Relaxed structures from a DFT study of CHC adsorbed on Co/Si-terminated CoSi(100) precovered with 12.8 Si per nm²

They can include metastable forms and reference structures, such as a clean host or a free molecule. Learned potentials proposed many of the starting structures, and made any amorphous part.

A slab (C2Co48HSi63), relaxed in rev-vdW-DF2 with the first 48 atoms held:
114
Lattice="12.4992 0 0 -3.1248 9.3744 0 0 0 25" pbc="T T F"
Co 0 2.219 6
Co 6.25 2.219 6
Co 3.125 5.344 6
Co 9.374 5.344 6
Co 0 8.469 6
Co 6.25 8.469 6
Si 0.983 0 6.055
Si 7.232 0 6.055
Si 4.107 3.125 6.055
Si 10.357 3.125 6.055
Si 0.983 6.25 6.055
Si 7.232 6.25 6.055
Si 4.687 0.58 6.874
Si 10.937 0.58 6.874
Co 2.468 1.562 6.929
Co 8.718 1.562 6.929
Si 1.562 3.704 6.874
Si 7.812 3.704 6.874
Co -0.657 4.687 6.929
Co 5.593 4.687 6.929
Si -1.562 6.829 6.874
Si 4.687 6.829 6.874
Co 2.468 7.812 6.929
Co 8.718 7.812 6.929
Co 4.687 2.468 8.21
Co 10.937 2.468 8.21
Co 1.562 5.593 8.21
Co 7.812 5.593 8.21
Co -1.562 8.718 8.21
Co 4.687 8.718 8.21
Si 0.58 1.562 8.264
Si 6.829 1.562 8.264
Si 3.704 4.687 8.264
Si 9.954 4.687 8.264
Si 0.58 7.812 8.264
Si 6.829 7.812 8.264
Co 5.344 0 9.139
Co 11.594 0 9.139
Si 3.125 0.983 9.084
Si 9.374 0.983 9.084
Co 2.219 3.125 9.139
Co 8.469 3.125 9.139
Si 0 4.107 9.084
Si 6.25 4.107 9.084
Co -0.906 6.25 9.139
Co 5.344 6.25 9.139
Si 3.125 7.232 9.084
Si 9.374 7.232 9.084
Si 7.236 0.015 10.443
Co 0.041 2.225 10.423
Co 6.237 2.232 10.42
Co 3.143 5.327 10.422
Co 9.374 5.361 10.434
Co -0.015 8.46 10.428
Co 6.278 8.467 10.406
Si 4.101 3.118 10.513
Si 10.368 3.149 10.453
Si 0.987 6.235 10.479
Si 7.236 6.252 10.51
Si -2.144 9.37 10.518
Si 4.666 0.554 11.298
Si 10.957 0.583 11.269
Co 8.709 1.585 11.281
Si 1.609 3.677 11.309
Si 7.797 3.699 11.3
Co -0.654 4.709 11.329
Si -1.576 6.817 11.327
Si 4.713 6.825 11.273
Co 2.47 7.8 11.298
Co 2.452 1.532 11.427
Co 5.588 4.69 11.393
Co 8.715 7.81 11.411
Co 10.979 2.483 12.519
Co 4.715 8.733 12.514
Co 4.713 2.389 12.638
Co 1.601 5.556 12.612
Co 7.829 5.509 12.661
Si 0.62 7.766 12.746
Co -1.556 8.621 12.702
Si 0.594 1.54 12.833
Si 6.858 1.543 12.763
Si 3.724 4.695 12.768
Si 9.992 4.667 12.801
Si 6.825 7.828 12.777
Si 9.411 0.951 13.366
Si 0.056 4.033 13.419
Si 3.211 7.194 13.401
Co 11.526 0.003 13.548
Co 8.486 3.042 13.523
Co 2.274 9.287 13.481
Si 6.256 4.021 13.609
Co 5.366 6.266 13.575
Si 3.191 0.838 13.658
Co 2.337 3.072 13.749
Co -0.837 6.192 13.681
Si 9.38 7.184 13.663
Si 4.55 2.879 14.976
Si 7.953 5.837 15.01
Si -1.202 8.654 15.088
Si -1.146 4.654 15.445
Si 5.937 0.977 15.458
Si 8.287 1.724 15.499
Si 0.726 2.845 15.463
Si 10.171 0.039 15.565
Si -0.032 0.565 15.602
Si 9.103 3.897 15.621
Si 4.066 6.436 15.603
Si 0.287 6.889 15.629
Si 6.225 7.199 15.631
Si 2.314 8.086 15.558
Si 2.837 4.435 15.671
C 1.243 4.317 16.503
C 0.147 5.321 16.762
H -0.198 5.463 17.798

A slab (C2Co48HSi63), relaxed in rev-vdW-DF2 with the first 48 atoms held:
114
Lattice="12.4992 0 0 -3.1248 9.3744 0 0 0 25" pbc="T T F"
Co 0 2.219 6
Co 6.25 2.219 6
Co 3.125 5.344 6
Co 9.374 5.344 6
Co 0 8.469 6
Co 6.25 8.469 6
Si 0.983 0 6.055
Si 7.232 0 6.055
Si 4.107 3.125 6.055
Si 10.357 3.125 6.055
Si 0.983 6.25 6.055
Si 7.232 6.25 6.055
Si 4.687 0.58 6.874
Si 10.937 0.58 6.874
Co 2.468 1.562 6.929
Co 8.718 1.562 6.929
Si 1.562 3.704 6.874
Si 7.812 3.704 6.874
Co -0.657 4.687 6.929
Co 5.593 4.687 6.929
Si -1.562 6.829 6.874
Si 4.687 6.829 6.874
Co 2.468 7.812 6.929
Co 8.718 7.812 6.929
Co 4.687 2.468 8.21
Co 10.937 2.468 8.21
Co 1.562 5.593 8.21
Co 7.812 5.593 8.21
Co -1.562 8.718 8.21
Co 4.687 8.718 8.21
Si 0.58 1.562 8.264
Si 6.829 1.562 8.264
Si 3.704 4.687 8.264
Si 9.954 4.687 8.264
Si 0.58 7.812 8.264
Si 6.829 7.812 8.264
Co 5.344 0 9.139
Co 11.594 0 9.139
Si 3.125 0.983 9.084
Si 9.374 0.983 9.084
Co 2.219 3.125 9.139
Co 8.469 3.125 9.139
Si 0 4.107 9.084
Si 6.25 4.107 9.084
Co -0.906 6.25 9.139
Co 5.344 6.25 9.139
Si 3.125 7.232 9.084
Si 9.374 7.232 9.084
Co 0.038 2.219 10.412
Co 6.226 2.224 10.422
Si 10.365 3.138 10.447
Co 3.15 5.342 10.428
Co 9.379 5.365 10.419
Co -0.007 8.475 10.436
Co 6.277 8.46 10.41
Si 7.231 0.003 10.452
Si 4.095 3.122 10.524
Si 0.99 6.257 10.475
Si 7.237 6.256 10.501
Si -2.139 9.365 10.531
Si 4.668 0.568 11.317
Si 10.956 0.571 11.269
Co 8.703 1.566 11.278
Si 1.599 3.683 11.305
Si 7.796 3.693 11.278
Co -0.651 4.691 11.302
Si -1.56 6.818 11.325
Si 4.72 6.812 11.299
Co 2.471 7.815 11.318
Co 2.449 1.536 11.433
Co 5.583 4.689 11.394
Co 8.729 7.808 11.406
Co 10.965 2.46 12.513
Co 4.718 8.709 12.529
Co 7.846 5.522 12.618
Co 1.617 5.592 12.574
Co 4.674 2.415 12.677
Co -1.547 8.62 12.732
Si 0.585 1.541 12.85
Si 6.848 1.535 12.767
Si 3.729 4.72 12.807
Si 9.999 4.652 12.79
Si 0.638 7.775 12.826
Si 6.83 7.821 12.778
Si 9.404 0.934 13.375
Si 0.053 4.029 13.392
Co 8.491 3.037 13.46
Si 3.215 7.196 13.454
Co 2.282 9.312 13.519
Co 8.412 9.367 13.535
Co 2.208 3.105 13.638
Si 6.297 4.022 13.567
Co -0.826 6.126 13.55
Si 9.413 7.162 13.639
Si 3.196 0.874 13.683
Co 5.439 6.234 13.688
Si 4.61 3.03 14.999
Si 7.833 5.953 14.953
Si -1.21 8.866 15.15
Si 6.019 1.171 15.485
Si 8.375 1.791 15.519
Si 0.632 2.929 15.54
Si 9.073 4.01 15.468
Si -1.141 4.701 15.515
Si 7.052 9.356 15.544
Si -0.081 0.671 15.6
Si 4.245 6.664 15.639
Si -0.149 6.79 15.635
Si 2.57 8.31 15.622
Si 2.645 4.04 15.819
C 2.667 5.806 16.141
Si 6.416 7.185 16.312
C 1.593 6.846 16.419
H 1.434 7.055 17.495

A slab (C2Co48HSi63), relaxed in rev-vdW-DF2 with the first 48 atoms held:
114
Lattice="12.4992 0 0 -3.1248 9.3744 0 0 0 25" pbc="T T F"
Co 0 2.219 6
Co 6.25 2.219 6
Co 3.125 5.344 6
Co 9.374 5.344 6
Co 0 8.469 6
Co 6.25 8.469 6
Si 0.983 0 6.055
Si 7.232 0 6.055
Si 4.107 3.125 6.055
Si 10.357 3.125 6.055
Si 0.983 6.25 6.055
Si 7.232 6.25 6.055
Si 4.687 0.58 6.874
Si 10.937 0.58 6.874
Co 2.468 1.562 6.929
Co 8.718 1.562 6.929
Si 1.562 3.704 6.874
Si 7.812 3.704 6.874
Co -0.657 4.687 6.929
Co 5.593 4.687 6.929
Si -1.562 6.829 6.874
Si 4.687 6.829 6.874
Co 2.468 7.812 6.929
Co 8.718 7.812 6.929
Co 4.687 2.468 8.21
Co 10.937 2.468 8.21
Co 1.562 5.593 8.21
Co 7.812 5.593 8.21
Co -1.562 8.718 8.21
Co 4.687 8.718 8.21
Si 0.58 1.562 8.264
Si 6.829 1.562 8.264
Si 3.704 4.687 8.264
Si 9.954 4.687 8.264
Si 0.58 7.812 8.264
Si 6.829 7.812 8.264
Co 5.344 0 9.139
Co 11.594 0 9.139
Si 3.125 0.983 9.084
Si 9.374 0.983 9.084
Co 2.219 3.125 9.139
Co 8.469 3.125 9.139
Si 0 4.107 9.084
Si 6.25 4.107 9.084
Co -0.906 6.25 9.139
Co 5.344 6.25 9.139
Si 3.125 7.232 9.084
Si 9.374 7.232 9.084
Si 7.236 0.021 10.445
Co 0.025 2.216 10.423
Co 6.238 2.242 10.429
Co 3.156 5.323 10.424
Co 9.363 5.346 10.437
Co 0.005 8.479 10.408
Co 6.268 8.459 10.405
Si 0.982 0.023 10.498
Si 4.104 3.124 10.527
Si 10.362 3.128 10.472
Si 1 6.237 10.457
Si 7.232 6.241 10.519
Si 4.671 0.569 11.302
Si 10.939 0.57 11.295
Co 8.701 1.593 11.298
Si 1.588 3.676 11.303
Si 7.797 3.729 11.321
Co -0.667 4.696 11.319
Si -1.548 6.827 11.255
Si 4.715 6.811 11.281
Co 2.478 7.808 11.286
Co 2.44 1.556 11.449
Co 5.601 4.696 11.444
Co 8.707 7.816 11.39
Co 4.698 8.711 12.516
Co 10.966 2.442 12.578
Co 1.599 5.568 12.566
Co -1.489 8.647 12.612
Co 4.696 2.384 12.677
Si 0.65 7.774 12.711
Si 6.787 7.805 12.748
Si 6.85 1.534 12.772
Si 3.711 4.673 12.811
Si 9.992 4.654 12.808
Co 7.826 5.591 12.764
Si 0.568 1.481 12.917
Si 9.329 0.947 13.408
Si 0.049 4.03 13.399
Si 9.518 7.136 13.427
Si 3.202 7.171 13.386
Co 8.474 3.083 13.525
Co 2.279 9.265 13.502
Co -0.824 6.195 13.559
Si 3.188 0.88 13.665
Co 2.215 3.09 13.678
Si 6.264 4.016 13.66
Co 5.344 6.239 13.68
Co 8.286 9.357 13.658
Si -1.109 8.577 14.922
Si 4.683 2.795 15.036
C 8.84 7.81 15.028
Si 7.805 6.204 15.149
Si 5.993 0.904 15.502
Si 9.075 4.155 15.468
Si -1 4.82 15.534
Si 2.29 7.994 15.535
Si 9.86 0.094 15.645
Si 8.233 1.899 15.554
Si 0.774 3.012 15.563
Si 3.881 6.199 15.556
Si 0.227 6.844 15.573
Si 12.089 0.866 15.68
Si 2.894 4.022 15.827
C -2.713 8.541 15.947
Si 5.91 7.178 15.976
H -2.561 8.164 16.972

A slab (Co48Si63), relaxed in rev-vdW-DF2 with the first 48 atoms held:
111
Lattice="12.4992 0 0 -3.1248 9.3744 0 0 0 25" pbc="T T F"
Co 0 2.219 6
Co 6.25 2.219 6
Co 3.125 5.344 6
Co 9.374 5.344 6
Co 0 8.469 6
Co 6.25 8.469 6
Si 0.983 0 6.055
Si 7.232 0 6.055
Si 4.107 3.125 6.055
Si 10.357 3.125 6.055
Si 0.983 6.25 6.055
Si 7.232 6.25 6.055
Si 4.687 0.58 6.874
Si 10.937 0.58 6.874
Co 2.468 1.562 6.929
Co 8.718 1.562 6.929
Si 1.562 3.704 6.874
Si 7.812 3.704 6.874
Co -0.657 4.687 6.929
Co 5.593 4.687 6.929
Si -1.562 6.829 6.874
Si 4.687 6.829 6.874
Co 2.468 7.812 6.929
Co 8.718 7.812 6.929
Co 4.687 2.468 8.21
Co 10.937 2.468 8.21
Co 1.562 5.593 8.21
Co 7.812 5.593 8.21
Co -1.562 8.718 8.21
Co 4.687 8.718 8.21
Si 0.58 1.562 8.264
Si 6.829 1.562 8.264
Si 3.704 4.687 8.264
Si 9.954 4.687 8.264
Si 0.58 7.812 8.264
Si 6.829 7.812 8.264
Co 5.344 0 9.139
Co 11.594 0 9.139
Si 3.125 0.983 9.084
Si 9.374 0.983 9.084
Co 2.219 3.125 9.139
Co 8.469 3.125 9.139
Si 0 4.107 9.084
Si 6.25 4.107 9.084
Co -0.906 6.25 9.139
Co 5.344 6.25 9.139
Si 3.125 7.232 9.084
Si 9.374 7.232 9.084
Co 0.03 2.211 10.414
Co 6.236 2.231 10.429
Co 3.155 5.336 10.414
Co 9.36 5.356 10.429
Co -0.014 8.48 10.429
Co 6.28 8.461 10.414
Si 7.238 0.009 10.454
Si 4.104 3.118 10.523
Si 10.362 3.134 10.454
Si 7.229 6.243 10.523
Si 0.988 6.259 10.454
Si -2.146 9.368 10.523
Si 4.673 0.565 11.312
Si 10.963 0.569 11.28
Co 8.715 1.57 11.293
Si 1.588 3.694 11.28
Si 7.798 3.69 11.313
Co -0.66 4.695 11.292
Si -1.576 6.815 11.312
Si 4.713 6.819 11.28
Co 2.465 7.82 11.292
Co 2.457 1.552 11.425
Co 5.582 4.677 11.425
Co 8.707 7.802 11.425
Co 10.97 2.469 12.537
Co 1.597 5.594 12.537
Co 4.721 8.719 12.537
Co 4.689 2.375 12.694
Co 7.814 5.501 12.694
Co -1.561 8.625 12.694
Si 6.863 1.535 12.777
Si 0.582 1.552 12.81
Si 3.707 4.677 12.81
Si 9.988 4.659 12.776
Si 0.613 7.784 12.776
Si 6.832 7.802 12.81
Si 9.431 0.92 13.382
Si 0.057 4.044 13.382
Si 3.182 7.169 13.382
Co 8.535 3.021 13.527
Co -0.839 6.145 13.526
Co 2.286 9.27 13.527
Co 2.198 3.122 13.582
Co 5.323 6.247 13.582
Co 8.449 9.372 13.583
Si 3.176 0.895 13.656
Si 6.302 4.021 13.656
Si 9.428 7.145 13.655
Si 4.911 2.727 15.073
Si 8.037 5.852 15.072
Si -1.343 8.977 15.071
Si 8.425 1.709 15.532
Si -0.949 4.834 15.531
Si 2.173 7.958 15.532
Si 6.151 0.79 15.554
Si -0.095 0.853 15.639
Si 0.839 3.094 15.56
Si 9.276 3.915 15.555
Si 3.033 3.975 15.638
Si 3.962 6.218 15.56
Si -0.102 7.041 15.554
Si 6.157 7.099 15.638
Si 7.087 9.342 15.56
